Relaxed crystal structures

Cd32GaSe8S24 (Cm), no spin, relaxed in r2SCAN+rVV10:
{"group": "Im", "cell": {"a": 13.924, "b": 16.716, "c": 14.384, "beta": 90.86}, "sites": [["Ga", "2a", 0.2647, 0, 0.3942], ["Cd", "2a", 0.1091, 0, 0.3058], ["Cd", "2a", 0.0007, 0, 0.079], ["Cd", "2a", 0.4928, 0, 0.0814], ["Cd", "2a", -0.0098, 0, 0.5875], ["Cd", "2a", 0.5004, 0, 0.5774], ["Cd", "2a", 0.7619, 0, 0.4148], ["Cd", "2a", 0.2378, 0, 0.908], ["Cd", "2a", 0.7425, 0, 0.9111], ["Se", "2a", 0.3022, 0, 0.0824], ["Se", "2a", 0.8105, 0, 0.0843], ["Se", "2a", 0.306, 0, 0.5626], ["Se", "2a", 0.799, 0, 0.5962], ["S", "2a", -0.0334, 0, 0.4124], ["S", "2a", 0.5733, 0, 0.418], ["S", "2a", 0.0552, 0, 0.913], ["S", "2a", 0.5592, 0, 0.9176], ["Cd", "4b", 0.5165, 0.1236, 0.3347], ["Cd", "4b", 0.9607, 0.1401, 0.3309], ["Cd", "4b", 0.4924, 0.1213, 0.8345], ["Cd", "4b", 0.9856, 0.1204, 0.8271], ["Cd", "4b", 0.2509, 0.129, 0.1754], ["Cd", "4b", 0.7339, 0.1285, 0.1594], ["Cd", "4b", 0.2421, 0.1255, 0.6624], ["Cd", "4b", 0.7327, 0.1309, 0.6707], ["S", "4b", 0.0618, 0.1198, 0.1789], ["S", "4b", 0.5529, 0.1255, 0.163], ["S", "4b", 0.0588, 0.1233, 0.6661], ["S", "4b", 0.5508, 0.1252, 0.668], ["S", "4b", 0.3314, 0.1211, 0.3374], ["S", "4b", 0.7823, 0.1355, 0.3298], ["S", "4b", 0.3088, 0.1212, 0.8283], ["S", "4b", 0.8037, 0.128, 0.8347], ["Cd", "4b", 0.2555, 0.2433, 0.4164], ["Cd", "4b", 0.7437, 0.2619, 0.4203], ["Cd", "4b", 0.4899, 0.2528, 0.0875], ["Cd", "4b", 0.9907, 0.2466, 0.0942], ["Se", "4b", 0.0619, 0.2485, 0.4174], ["Se", "4b", 0.5551, 0.2579, 0.4234], ["S", "4b", 0.3066, 0.2502, 0.0867], ["S", "4b", 0.8082, 0.2503, 0.0853]]}

Cd32AlSe8S24 (Cm), no spin, relaxed in r2SCAN+rVV10:
{"group": "Im", "cell": {"a": 13.938, "b": 16.703, "c": 14.38, "beta": 90.78}, "sites": [["Al", "2a", 0.2779, 0, 0.3937], ["Cd", "2a", 0.1144, 0, 0.3161], ["Cd", "2a", 0.0013, 0, 0.0808], ["Cd", "2a", 0.4932, 0, 0.081], ["Cd", "2a", -0.0114, 0, 0.5876], ["Cd", "2a", 0.5016, 0, 0.5784], ["Cd", "2a", 0.7615, 0, 0.4149], ["Cd", "2a", 0.2371, 0, 0.9078], ["Cd", "2a", 0.7429, 0, 0.9108], ["Se", "2a", 0.3029, 0, 0.0818], ["Se", "2a", 0.8109, 0, 0.084], ["Se", "2a", 0.3068, 0, 0.562], ["Se", "2a", 0.7977, 0, 0.5967], ["S", "2a", -0.0356, 0, 0.4125], ["S", "2a", 0.5731, 0, 0.4181], ["S", "2a", 0.0549, 0, 0.9139], ["S", "2a", 0.5596, 0, 0.9171], ["Cd", "4b", 0.5194, 0.1243, 0.3341], ["Cd", "4b", 0.9606, 0.1391, 0.3297], ["Cd", "4b", 0.4924, 0.1214, 0.8345], ["Cd", "4b", 0.9857, 0.1201, 0.8273], ["Cd", "4b", 0.2484, 0.1274, 0.1758], ["Cd", "4b", 0.7346, 0.1286, 0.159], ["Cd", "4b", 0.2417, 0.1258, 0.6625], ["Cd", "4b", 0.7325, 0.1315, 0.6708], ["S", "4b", 0.0607, 0.1207, 0.1786], ["S", "4b", 0.5537, 0.1256, 0.1623], ["S", "4b", 0.0586, 0.123, 0.6659], ["S", "4b", 0.5508, 0.1256, 0.668], ["S", "4b", 0.3334, 0.1203, 0.3374], ["S", "4b", 0.782, 0.1358, 0.3298], ["S", "4b", 0.309, 0.121, 0.8279], ["S", "4b", 0.8039, 0.1285, 0.8347], ["Cd", "4b", 0.2542, 0.2432, 0.4164], ["Cd", "4b", 0.7445, 0.2622, 0.421], ["Cd", "4b", 0.4894, 0.253, 0.0875], ["Cd", "4b", 0.9909, 0.2461, 0.0938], ["Se", "4b", 0.0612, 0.2478, 0.4172], ["Se", "4b", 0.5559, 0.2582, 0.4231], ["S", "4b", 0.3063, 0.2491, 0.0878], ["S", "4b", 0.8084, 0.2507, 0.0847]]}
